Relaxed structures from a DFT study of an adlayer of atomic F on N-terminated ε-TaN(10-11)

They can include metastable forms and reference structures, such as a clean host or a free molecule. Learned potentials proposed many of the starting structures, and made any amorphous part.

A slab (F21N48Ta48), relaxed in rev-vdW-DF2 with the first 56 atoms held:
117
Lattice="10.7408 0 0 0 10.4199 0 0 0 25" pbc="T T F"
N 3.712 1.023 6
N 9.083 3.628 6
N 3.712 6.233 6
N 9.083 8.838 6
Ta 5.541 0 6.553
Ta 0.17 2.605 6.553
Ta 5.541 5.21 6.553
Ta 0.17 7.815 6.553
Ta 2.224 0 6.961
N 7.594 0.559 6.961
Ta 7.594 2.605 6.961
N 2.224 3.164 6.961
Ta 2.224 5.21 6.961
N 7.594 5.769 6.961
Ta 7.594 7.815 6.961
N 2.224 8.374 6.961
Ta 9.648 0 7.369
Ta 4.277 2.605 7.369
Ta 9.648 5.21 7.369
Ta 4.277 7.815 7.369
N 0.735 1.023 7.922
N 6.106 3.628 7.922
N 0.735 6.233 7.922
N 6.106 8.838 7.922
N 5.292 1.023 8.447
N 10.662 3.628 8.447
N 5.292 6.233 8.447
N 10.662 8.838 8.447
Ta 7.12 0 9
Ta 1.75 2.605 9
Ta 7.12 5.21 9
Ta 1.75 7.815 9
Ta 3.803 0 9.408
N 9.174 0.559 9.408
Ta 9.174 2.605 9.408
N 3.803 3.164 9.408
Ta 3.803 5.21 9.408
N 9.174 5.769 9.408
Ta 9.174 7.815 9.408
N 3.803 8.374 9.408
Ta 0.486 0 9.816
Ta 5.857 2.605 9.816
Ta 0.486 5.21 9.816
Ta 5.857 7.815 9.816
N 2.315 1.023 10.369
N 7.685 3.628 10.369
N 2.315 6.233 10.369
N 7.685 8.838 10.369
N 6.872 1.023 10.894
N 1.501 3.628 10.894
N 6.872 6.233 10.894
N 1.501 8.838 10.894
Ta 8.7 0 11.447
Ta 3.33 2.605 11.447
Ta 8.7 5.21 11.447
Ta 3.33 7.815 11.447
Ta 5.378 0 11.822
N 0.044 0.565 11.909
Ta 0.042 2.632 11.939
N 5.401 3.185 11.874
Ta 5.395 5.246 11.922
N 0.032 5.785 11.893
Ta 0.047 7.857 11.928
N 5.405 8.375 11.859
Ta 7.431 2.603 12.234
Ta 2.063 5.211 12.223
Ta 7.471 7.784 12.198
Ta 2.098 0.01 12.261
N 3.915 0.988 12.849
N 9.182 3.637 12.768
N 3.793 6.252 12.777
N 9.183 8.855 12.752
N 8.564 0.989 13.335
N 3.181 3.58 13.316
N 3.198 8.811 13.338
N 8.566 6.156 13.363
Ta 10.394 4.981 13.823
Ta 5.057 7.633 13.816
Ta 5.048 2.433 13.89
Ta 10.395 10.155 13.87
N 5.52 5.556 14.197
N 0.18 8.086 14.162
N 6.944 8.172 14.158
N 1.538 0.414 14.31
N 0.131 2.921 14.266
N 6.952 3.163 14.274
N 1.562 5.668 14.261
Ta 8.833 2.335 14.638
Ta 3.5 4.971 14.594
Ta 8.782 7.63 14.634
Ta 3.522 10.205 14.66
N 5.401 0.787 15.058
F 9.059 9.484 15.425
F 3.252 1.793 15.496
F 8.873 4.33 15.49
F 3.44 6.883 15.512
Ta 6.788 4.9 15.595
F 10.231 6.201 15.629
Ta 1.344 7.376 15.642
F 4.84 8.779 15.565
F 10.195 1.034 15.715
Ta 1.269 2.197 15.745
F 4.858 3.647 15.687
F 2.385 3.888 16.062
F 2.427 9.02 16.07
F 7.818 1.384 16.193
F 7.867 6.548 16.159
Ta 6.059 0.383 16.801
F 5.571 5.793 16.76
F 0.161 8.252 16.834
F 0.16 3.114 16.969
F 1.509 0.9 17.105
F 7.018 3.757 17.072
F 1.572 6.132 17.053
F 7.048 9.246 17.09
F 4.403 10.299 17.536
F 6.157 1.671 18.134

A slab (F21N48Ta48), relaxed in rev-vdW-DF2 with the first 56 atoms held:
117
Lattice="10.7408 0 0 0 10.4199 0 0 0 25" pbc="T T F"
N 3.712 1.023 6
N 9.083 3.628 6
N 3.712 6.233 6
N 9.083 8.838 6
Ta 5.541 0 6.553
Ta 0.17 2.605 6.553
Ta 5.541 5.21 6.553
Ta 0.17 7.815 6.553
Ta 2.224 0 6.961
N 7.594 0.559 6.961
Ta 7.594 2.605 6.961
N 2.224 3.164 6.961
Ta 2.224 5.21 6.961
N 7.594 5.769 6.961
Ta 7.594 7.815 6.961
N 2.224 8.374 6.961
Ta 9.648 0 7.369
Ta 4.277 2.605 7.369
Ta 9.648 5.21 7.369
Ta 4.277 7.815 7.369
N 0.735 1.023 7.922
N 6.106 3.628 7.922
N 0.735 6.233 7.922
N 6.106 8.838 7.922
N 5.292 1.023 8.447
N 10.662 3.628 8.447
N 5.292 6.233 8.447
N 10.662 8.838 8.447
Ta 7.12 0 9
Ta 1.75 2.605 9
Ta 7.12 5.21 9
Ta 1.75 7.815 9
Ta 3.803 0 9.408
N 9.174 0.559 9.408
Ta 9.174 2.605 9.408
N 3.803 3.164 9.408
Ta 3.803 5.21 9.408
N 9.174 5.769 9.408
Ta 9.174 7.815 9.408
N 3.803 8.374 9.408
Ta 0.486 0 9.816
Ta 5.857 2.605 9.816
Ta 0.486 5.21 9.816
Ta 5.857 7.815 9.816
N 2.315 1.023 10.369
N 7.685 3.628 10.369
N 2.315 6.233 10.369
N 7.685 8.838 10.369
N 6.872 1.023 10.894
N 1.501 3.628 10.894
N 6.872 6.233 10.894
N 1.501 8.838 10.894
Ta 8.7 0 11.447
Ta 3.33 2.605 11.447
Ta 8.7 5.21 11.447
Ta 3.33 7.815 11.447
N 0.051 0.555 11.849
N 0.031 5.775 11.815
Ta 5.379 0.032 11.872
Ta 0.004 2.611 11.912
N 5.404 3.173 11.906
Ta 5.413 5.241 11.917
Ta 0.018 7.823 11.887
N 5.386 8.396 11.898
Ta 7.473 2.62 12.232
Ta 2.065 5.196 12.19
Ta 7.471 7.814 12.235
Ta 2.099 10.4 12.256
N 3.854 1.027 12.746
N 3.822 6.227 12.745
N 9.267 8.832 12.832
N 9.243 3.663 12.861
N 8.532 1.07 13.238
N 8.515 6.228 13.284
N 3.066 3.543 13.353
N 3.117 8.771 13.522
Ta 10.341 5.23 13.823
Ta 5.075 2.37 13.903
Ta 5.032 7.56 13.86
Ta 10.328 10.408 13.852
N 1.587 5.723 14.119
N 1.584 0.536 14.21
N 6.929 3.131 14.18
N 6.879 8.22 14.216
N 5.504 5.539 14.299
N 5.431 0.315 14.53
Ta 1.504 2.562 14.559
Ta 3.573 5.008 14.639
Ta 1.558 7.669 14.594
Ta 8.829 2.489 14.657
Ta 8.788 7.61 14.73
F 8.529 9.781 14.997
Ta 3.439 10.302 14.978
N 10.594 8.68 15.1
F 3.484 1.936 15.216
N 10.564 3.604 15.155
F 3.535 6.957 15.367
F 9.957 1.06 15.62
F 9.851 6.106 15.63
Ta 6.681 9.827 15.749
F 7.53 6.01 15.78
F 5.032 8.581 15.842
F 2.389 4.008 15.889
Ta 6.38 4.433 15.876
F 7.533 1.178 15.997
F 2.324 9.025 15.987
F 5.516 2.654 16.162
F 1.368 1.873 16.34
F 8.207 3.557 16.316
F 1.31 6.908 16.329
F 10.642 3.943 16.545
F 4.511 4.951 16.5
F 10.564 9.065 16.518
F 7.919 8.223 16.561
F 3.804 0.213 16.799
F 6.276 9.984 17.545
F 6.539 4.671 17.732

A slab (F21N48Ta48), relaxed in rev-vdW-DF2 with the first 56 atoms held:
117
Lattice="10.7408 0 0 0 10.4199 0 0 0 25" pbc="T T F"
N 3.712 1.023 6
N 9.083 3.628 6
N 3.712 6.233 6
N 9.083 8.838 6
Ta 5.541 0 6.553
Ta 0.17 2.605 6.553
Ta 5.541 5.21 6.553
Ta 0.17 7.815 6.553
Ta 2.224 0 6.961
N 7.594 0.559 6.961
Ta 7.594 2.605 6.961
N 2.224 3.164 6.961
Ta 2.224 5.21 6.961
N 7.594 5.769 6.961
Ta 7.594 7.815 6.961
N 2.224 8.374 6.961
Ta 9.648 0 7.369
Ta 4.277 2.605 7.369
Ta 9.648 5.21 7.369
Ta 4.277 7.815 7.369
N 0.735 1.023 7.922
N 6.106 3.628 7.922
N 0.735 6.233 7.922
N 6.106 8.838 7.922
N 5.292 1.023 8.447
N 10.662 3.628 8.447
N 5.292 6.233 8.447
N 10.662 8.838 8.447
Ta 7.12 0 9
Ta 1.75 2.605 9
Ta 7.12 5.21 9
Ta 1.75 7.815 9
Ta 3.803 0 9.408
N 9.174 0.559 9.408
Ta 9.174 2.605 9.408
N 3.803 3.164 9.408
Ta 3.803 5.21 9.408
N 9.174 5.769 9.408
Ta 9.174 7.815 9.408
N 3.803 8.374 9.408
Ta 0.486 0 9.816
Ta 5.857 2.605 9.816
Ta 0.486 5.21 9.816
Ta 5.857 7.815 9.816
N 2.315 1.023 10.369
N 7.685 3.628 10.369
N 2.315 6.233 10.369
N 7.685 8.838 10.369
N 6.872 1.023 10.894
N 1.501 3.628 10.894
N 6.872 6.233 10.894
N 1.501 8.838 10.894
Ta 8.7 0 11.447
Ta 3.33 2.605 11.447
Ta 8.7 5.21 11.447
Ta 3.33 7.815 11.447
N 0.047 0.546 11.844
Ta 5.383 5.242 11.844
N 0.045 5.764 11.831
Ta 5.397 0.023 11.855
Ta 0.008 2.608 11.916
N 5.386 3.194 11.895
Ta 0.02 7.814 11.897
N 5.391 8.39 11.895
Ta 7.454 2.606 12.232
Ta 2.109 5.181 12.235
Ta 7.459 7.798 12.241
Ta 2.101 10.392 12.244
N 3.859 1.027 12.709
N 3.857 6.239 12.707
N 9.253 8.819 12.838
N 9.235 3.654 12.859
N 8.527 1.07 13.234
N 8.496 6.202 13.318
N 3.11 3.576 13.474
N 3.108 8.785 13.481
Ta 5.011 2.328 13.808
Ta 10.338 5.221 13.823
Ta 5.023 7.544 13.846
Ta 10.317 10.398 13.847
N 1.575 0.479 14.187
N 6.91 3.105 14.23
N 1.598 5.705 14.181
N 6.867 8.203 14.226
N 5.403 0.312 14.532
Ta 1.495 2.498 14.527
Ta 1.508 7.702 14.537
Ta 8.856 2.475 14.639
N 5.38 5.574 14.564
Ta 8.797 7.637 14.718
Ta 3.41 5.058 14.991
F 8.476 9.821 14.969
Ta 3.418 10.243 14.994
N 10.589 3.579 15.14
N 10.566 8.711 15.126
F 3.44 1.823 15.183
F 3.46 7.073 15.233
F 9.909 1.046 15.627
F 9.844 6.11 15.622
Ta 6.555 4.502 15.705
F 4.886 3.335 15.763
F 5.015 8.567 15.847
Ta 6.653 9.829 15.757
F 7.562 6.105 15.924
F 7.436 1.22 16.033
F 2.288 3.8 15.968
F 2.261 9.018 15.987
F 1.321 1.726 16.292
F 8.308 3.612 16.317
F 1.291 6.915 16.29
F 10.671 3.917 16.532
F 10.55 9.082 16.533
F 7.951 8.297 16.567
F 3.803 0.159 16.818
F 3.798 5.367 16.823
F 6.192 4.436 17.529
F 6.249 9.968 17.558

A slab (F22N48Ta48), relaxed in rev-vdW-DF2 with the first 56 atoms held:
118
Lattice="10.7408 0 0 0 10.4199 0 0 0 25" pbc="T T F"
N 3.712 1.023 6
N 9.083 3.628 6
N 3.712 6.233 6
N 9.083 8.838 6
Ta 5.541 0 6.553
Ta 0.17 2.605 6.553
Ta 5.541 5.21 6.553
Ta 0.17 7.815 6.553
Ta 2.224 0 6.961
N 7.594 0.559 6.961
Ta 7.594 2.605 6.961
N 2.224 3.164 6.961
Ta 2.224 5.21 6.961
N 7.594 5.769 6.961
Ta 7.594 7.815 6.961
N 2.224 8.374 6.961
Ta 9.648 0 7.369
Ta 4.277 2.605 7.369
Ta 9.648 5.21 7.369
Ta 4.277 7.815 7.369
N 0.735 1.023 7.922
N 6.106 3.628 7.922
N 0.735 6.233 7.922
N 6.106 8.838 7.922
N 5.292 1.023 8.447
N 10.662 3.628 8.447
N 5.292 6.233 8.447
N 10.662 8.838 8.447
Ta 7.12 0 9
Ta 1.75 2.605 9
Ta 7.12 5.21 9
Ta 1.75 7.815 9
Ta 3.803 0 9.408
N 9.174 0.559 9.408
Ta 9.174 2.605 9.408
N 3.803 3.164 9.408
Ta 3.803 5.21 9.408
N 9.174 5.769 9.408
Ta 9.174 7.815 9.408
N 3.803 8.374 9.408
Ta 0.486 0 9.816
Ta 5.857 2.605 9.816
Ta 0.486 5.21 9.816
Ta 5.857 7.815 9.816
N 2.315 1.023 10.369
N 7.685 3.628 10.369
N 2.315 6.233 10.369
N 7.685 8.838 10.369
N 6.872 1.023 10.894
N 1.501 3.628 10.894
N 6.872 6.233 10.894
N 1.501 8.838 10.894
Ta 8.7 0 11.447
Ta 3.33 2.605 11.447
Ta 8.7 5.21 11.447
Ta 3.33 7.815 11.447
N 0.037 5.764 11.778
N 5.391 8.384 11.832
Ta 5.396 0.01 11.877
N 0.026 0.553 11.858
Ta 0 2.627 11.879
N 5.408 3.172 11.861
Ta 5.376 5.218 11.871
Ta 10.737 7.854 11.895
Ta 7.493 2.605 12.287
Ta 2.112 5.172 12.253
Ta 7.513 7.807 12.306
Ta 2.086 10.411 12.254
N 9.261 8.947 12.683
N 9.241 3.722 12.78
N 3.876 6.234 12.848
N 3.929 1.036 12.856
N 8.373 6.14 13.258
N 3.044 8.783 13.448
N 8.35 0.907 13.505
N 3.122 3.578 13.451
Ta 10.366 5.362 13.754
Ta 4.989 7.812 13.848
N 10.506 2.099 13.903
Ta 5.052 2.612 13.893
N 10.481 7.277 13.93
Ta 10.326 10.379 14.012
N 6.874 8.237 14.142
N 1.673 0.538 14.189
N 7.054 3.222 14.283
Ta 6.971 5.258 14.308
N 1.627 5.602 14.252
Ta 1.586 2.491 14.429
Ta 1.505 7.664 14.452
Ta 7.027 10.11 14.664
Ta 3.58 5.132 14.826
Ta 3.607 10.339 14.797
N 5.415 0.902 15.094
Ta 8.836 2.485 15.068
N 5.328 6.194 15.133
F 8.982 9.395 15.148
F 9.898 4.338 15.365
F 3.27 1.931 15.495
F 0.626 9.146 15.49
F 4.641 8.769 15.625
F 4.873 3.683 15.656
F 3.006 7.075 15.721
F 10.084 0.948 15.886
F 7.714 1.173 15.987
F 7.755 5.584 16.013
F 1.048 2.989 16.155
F 6.846 9.451 16.435
F 2.877 4.706 16.519
F 0.552 6.792 16.464
F 2.804 10.014 16.477
F 5.326 1.224 16.553
F 5.407 6.481 16.555
F 8.715 3.068 16.856
F 9.136 7.794 17.651
F 10.612 5.057 18.336
Ta 10.6 6.898 18.309
F 1.394 7.843 18.71
F 10.002 7.008 20.068

A slab (F22N48Ta48), relaxed in rev-vdW-DF2 with the first 56 atoms held:
118
Lattice="10.7408 0 0 0 10.4199 0 0 0 25" pbc="T T F"
N 3.712 1.023 6
N 9.083 3.628 6
N 3.712 6.233 6
N 9.083 8.838 6
Ta 5.541 0 6.553
Ta 0.17 2.605 6.553
Ta 5.541 5.21 6.553
Ta 0.17 7.815 6.553
Ta 2.224 0 6.961
N 7.594 0.559 6.961
Ta 7.594 2.605 6.961
N 2.224 3.164 6.961
Ta 2.224 5.21 6.961
N 7.594 5.769 6.961
Ta 7.594 7.815 6.961
N 2.224 8.374 6.961
Ta 9.648 0 7.369
Ta 4.277 2.605 7.369
Ta 9.648 5.21 7.369
Ta 4.277 7.815 7.369
N 0.735 1.023 7.922
N 6.106 3.628 7.922
N 0.735 6.233 7.922
N 6.106 8.838 7.922
N 5.292 1.023 8.447
N 10.662 3.628 8.447
N 5.292 6.233 8.447
N 10.662 8.838 8.447
Ta 7.12 0 9
Ta 1.75 2.605 9
Ta 7.12 5.21 9
Ta 1.75 7.815 9
Ta 3.803 0 9.408
N 9.174 0.559 9.408
Ta 9.174 2.605 9.408
N 3.803 3.164 9.408
Ta 3.803 5.21 9.408
N 9.174 5.769 9.408
Ta 9.174 7.815 9.408
N 3.803 8.374 9.408
Ta 0.486 0 9.816
Ta 5.857 2.605 9.816
Ta 0.486 5.21 9.816
Ta 5.857 7.815 9.816
N 2.315 1.023 10.369
N 7.685 3.628 10.369
N 2.315 6.233 10.369
N 7.685 8.838 10.369
N 6.872 1.023 10.894
N 1.501 3.628 10.894
N 6.872 6.233 10.894
N 1.501 8.838 10.894
Ta 8.7 0 11.447
Ta 3.33 2.605 11.447
Ta 8.7 5.21 11.447
Ta 3.33 7.815 11.447
N 0.007 0.569 11.835
N 5.418 8.377 11.794
Ta 5.374 0.014 11.883
Ta 0.011 2.614 11.878
N 5.404 3.186 11.858
Ta 5.368 5.237 11.897
N 0.025 5.761 11.875
Ta 0.031 7.834 11.939
Ta 2.114 0.01 12.213
Ta 7.465 7.806 12.196
Ta 7.469 2.612 12.265
Ta 2.087 5.206 12.258
N 3.912 1.068 12.846
N 9.262 8.889 12.805
N 9.273 3.63 12.871
N 3.857 6.257 12.856
N 3.216 8.938 13.196
N 3.11 3.605 13.338
N 8.434 1 13.422
N 8.297 6.199 13.405
Ta 4.943 7.852 13.794
Ta 10.391 0.014 13.876
Ta 5 2.613 13.878
Ta 10.413 5.183 13.93
N 1.59 0.545 14.122
N 6.91 8.346 14.075
N 6.939 3.194 14.22
N 1.617 5.734 14.201
N 10.52 7.25 14.195
Ta 1.588 2.531 14.257
Ta 6.929 10.325 14.481
Ta 6.79 5.188 14.593
Ta 3.444 5.136 14.774
Ta 8.703 7.698 14.839
Ta 3.476 10.258 14.798
Ta 8.842 2.557 14.943
N 5.273 0.902 15.106
N 10.729 3.409 15.082
F 8.785 4.734 15.24
N 5.112 6.29 15.204
F 2.58 8.057 15.233
F 8.941 9.654 15.226
F 3.158 1.817 15.384
F 0.519 9.233 15.474
F 10.188 1.097 15.647
F 4.619 3.636 15.638
F 4.686 8.807 15.581
F 2.298 3.839 15.774
F 7.671 1.197 15.851
Ta 0.996 7.259 15.927
F 7.582 6.653 16.007
F 6.864 9.456 16.239
F 0.096 5.615 16.328
F 6.636 4.556 16.378
F 5.299 1.22 16.526
F 0.27 3.301 16.509
F 2.68 6.075 16.487
F 5.161 6.639 16.587
F 9.7 7.717 16.583
F 2.827 10.158 16.558
F 8.664 2.976 16.762
F 1.21 7.876 17.666

A slab (F22N48Ta48), relaxed in rev-vdW-DF2 with the first 56 atoms held:
118
Lattice="10.7408 0 0 0 10.4199 0 0 0 25" pbc="T T F"
N 3.712 1.023 6
N 9.083 3.628 6
N 3.712 6.233 6
N 9.083 8.838 6
Ta 5.541 0 6.553
Ta 0.17 2.605 6.553
Ta 5.541 5.21 6.553
Ta 0.17 7.815 6.553
Ta 2.224 0 6.961
N 7.594 0.559 6.961
Ta 7.594 2.605 6.961
N 2.224 3.164 6.961
Ta 2.224 5.21 6.961
N 7.594 5.769 6.961
Ta 7.594 7.815 6.961
N 2.224 8.374 6.961
Ta 9.648 0 7.369
Ta 4.277 2.605 7.369
Ta 9.648 5.21 7.369
Ta 4.277 7.815 7.369
N 0.735 1.023 7.922
N 6.106 3.628 7.922
N 0.735 6.233 7.922
N 6.106 8.838 7.922
N 5.292 1.023 8.447
N 10.662 3.628 8.447
N 5.292 6.233 8.447
N 10.662 8.838 8.447
Ta 7.12 0 9
Ta 1.75 2.605 9
Ta 7.12 5.21 9
Ta 1.75 7.815 9
Ta 3.803 0 9.408
N 9.174 0.559 9.408
Ta 9.174 2.605 9.408
N 3.803 3.164 9.408
Ta 3.803 5.21 9.408
N 9.174 5.769 9.408
Ta 9.174 7.815 9.408
N 3.803 8.374 9.408
Ta 0.486 0 9.816
Ta 5.857 2.605 9.816
Ta 0.486 5.21 9.816
Ta 5.857 7.815 9.816
N 2.315 1.023 10.369
N 7.685 3.628 10.369
N 2.315 6.233 10.369
N 7.685 8.838 10.369
N 6.872 1.023 10.894
N 1.501 3.628 10.894
N 6.872 6.233 10.894
N 1.501 8.838 10.894
Ta 8.7 0 11.447
Ta 3.33 2.605 11.447
Ta 8.7 5.21 11.447
Ta 3.33 7.815 11.447
Ta 5.396 5.199 11.797
N 0.074 5.779 11.83
N 0.029 0.571 11.855
Ta 0.019 2.632 11.911
N 5.395 3.146 11.873
N 5.389 8.375 11.887
Ta 5.396 10.411 11.877
Ta 10.717 7.854 11.976
Ta 7.544 2.638 12.221
Ta 2.099 10.385 12.224
Ta 2.182 5.153 12.292
Ta 7.488 7.75 12.311
N 3.926 6.232 12.607
N 3.826 1.014 12.726
N 9.287 3.706 12.699
N 9.192 8.989 12.901
N 8.403 6.117 13.294
N 8.307 0.944 13.395
N 3.077 8.687 13.472
N 3.113 3.477 13.603
Ta 4.975 2.453 13.809
Ta 10.382 0.089 13.868
Ta 10.471 5.306 13.855
Ta 4.916 7.504 13.904
N 5.64 0.392 14.002
N 10.638 7.221 13.967
N 6.95 3.154 14.1
N 1.729 0.558 14.17
N 10.344 2.093 14.249
N 6.77 8.151 14.16
N 1.92 5.766 14.279
Ta 7.086 5.146 14.49
Ta 7.315 9.936 14.585
Ta 3.65 10.348 14.691
Ta 1.48 2.413 14.784
N 5.241 5.62 14.762
Ta 1.574 7.733 14.793
F 9.066 4.453 15.145
Ta 8.491 2.398 15.24
F 0.146 9.221 15.322
F 0.49 4.194 15.437
Ta 3.484 4.961 15.376
F 9.109 0.231 15.627
F 4.82 3.277 15.641
F 3.529 7.085 15.55
F 4.893 8.966 15.556
F 7.037 1.201 15.949
F 7.727 6.424 16.031
F 2.473 9.274 15.977
F 2.568 3.378 16.224
F 3.917 0.946 16.281
F 7.235 3.912 16.283
F 1.024 1.624 16.451
F 1.175 7.097 16.523
F 7.342 9.129 16.522
F 9.227 2.483 16.942
F 3.579 5.309 17.204
F 9.401 7.833 17.42
F 5.771 7.237 17.506
Ta 7.603 7.5 17.82
F 7.886 5.957 18.791
F 7.433 8.661 19.244

A slab (F22N48Ta48), relaxed in rev-vdW-DF2 with the first 56 atoms held:
118
Lattice="10.7408 0 0 0 10.4199 0 0 0 25" pbc="T T F"
N 3.712 1.023 6
N 9.083 3.628 6
N 3.712 6.233 6
N 9.083 8.838 6
Ta 5.541 0 6.553
Ta 0.17 2.605 6.553
Ta 5.541 5.21 6.553
Ta 0.17 7.815 6.553
Ta 2.224 0 6.961
N 7.594 0.559 6.961
Ta 7.594 2.605 6.961
N 2.224 3.164 6.961
Ta 2.224 5.21 6.961
N 7.594 5.769 6.961
Ta 7.594 7.815 6.961
N 2.224 8.374 6.961
Ta 9.648 0 7.369
Ta 4.277 2.605 7.369
Ta 9.648 5.21 7.369
Ta 4.277 7.815 7.369
N 0.735 1.023 7.922
N 6.106 3.628 7.922
N 0.735 6.233 7.922
N 6.106 8.838 7.922
N 5.292 1.023 8.447
N 10.662 3.628 8.447
N 5.292 6.233 8.447
N 10.662 8.838 8.447
Ta 7.12 0 9
Ta 1.75 2.605 9
Ta 7.12 5.21 9
Ta 1.75 7.815 9
Ta 3.803 0 9.408
N 9.174 0.559 9.408
Ta 9.174 2.605 9.408
N 3.803 3.164 9.408
Ta 3.803 5.21 9.408
N 9.174 5.769 9.408
Ta 9.174 7.815 9.408
N 3.803 8.374 9.408
Ta 0.486 0 9.816
Ta 5.857 2.605 9.816
Ta 0.486 5.21 9.816
Ta 5.857 7.815 9.816
N 2.315 1.023 10.369
N 7.685 3.628 10.369
N 2.315 6.233 10.369
N 7.685 8.838 10.369
N 6.872 1.023 10.894
N 1.501 3.628 10.894
N 6.872 6.233 10.894
N 1.501 8.838 10.894
Ta 8.7 0 11.447
Ta 3.33 2.605 11.447
Ta 8.7 5.21 11.447
Ta 3.33 7.815 11.447
N 0.03 0.543 11.799
N 5.404 3.139 11.843
Ta 5.379 0.033 11.916
Ta 0.017 2.601 11.859
Ta 5.401 5.19 11.88
N 0.032 5.783 11.861
Ta 0.003 7.83 11.907
N 5.41 8.391 11.886
Ta 7.532 2.617 12.225
Ta 2.088 10.38 12.194
Ta 2.106 5.215 12.264
Ta 7.455 7.797 12.304
N 3.793 1.059 12.705
N 9.306 3.645 12.816
N 3.914 6.209 12.823
N 9.235 8.842 12.879
N 8.553 1.081 13.283
N 3.103 3.582 13.367
N 8.429 6.196 13.389
N 3.09 8.827 13.424
Ta 10.322 0.007 13.806
Ta 4.965 2.492 13.803
Ta 10.375 5.189 13.878
Ta 4.947 7.696 13.859
N 1.562 0.519 14.05
N 5.479 0.334 14.057
N 6.944 3.03 14.142
N 1.603 5.751 14.217
Ta 1.661 2.487 14.314
N 6.858 8.358 14.294
Ta 6.91 5.045 14.493
Ta 1.54 7.783 14.598
Ta 3.464 0.123 14.8
Ta 8.883 2.455 14.877
Ta 8.903 7.758 14.914
Ta 3.523 5.047 14.981
N 0.029 3.451 15.07
N 5.322 6.085 15.139
F 8.759 4.482 15.185
F 3.37 7.141 15.242
N 10.666 8.877 15.184
F 8.463 9.86 15.244
F 10.149 1.011 15.59
F 4.587 3.291 15.612
F 10.087 6.25 15.628
F 4.761 8.843 15.62
Ta 6.51 9.935 15.628
F 2.299 3.684 15.802
F 7.682 6.422 15.791
F 7.209 1.265 15.921
F 2.414 9.283 15.923
F 2.393 1.372 16.072
F 6.655 4.341 16.261
F 4.758 0.604 16.362
F 1.358 7.172 16.386
F 0.119 3.907 16.454
F 5.476 6.645 16.458
F 0.076 9.348 16.518
F 8.783 2.657 16.738
F 3.496 5.319 16.829
F 8.771 8.124 16.772
F 6.462 9.368 17.398
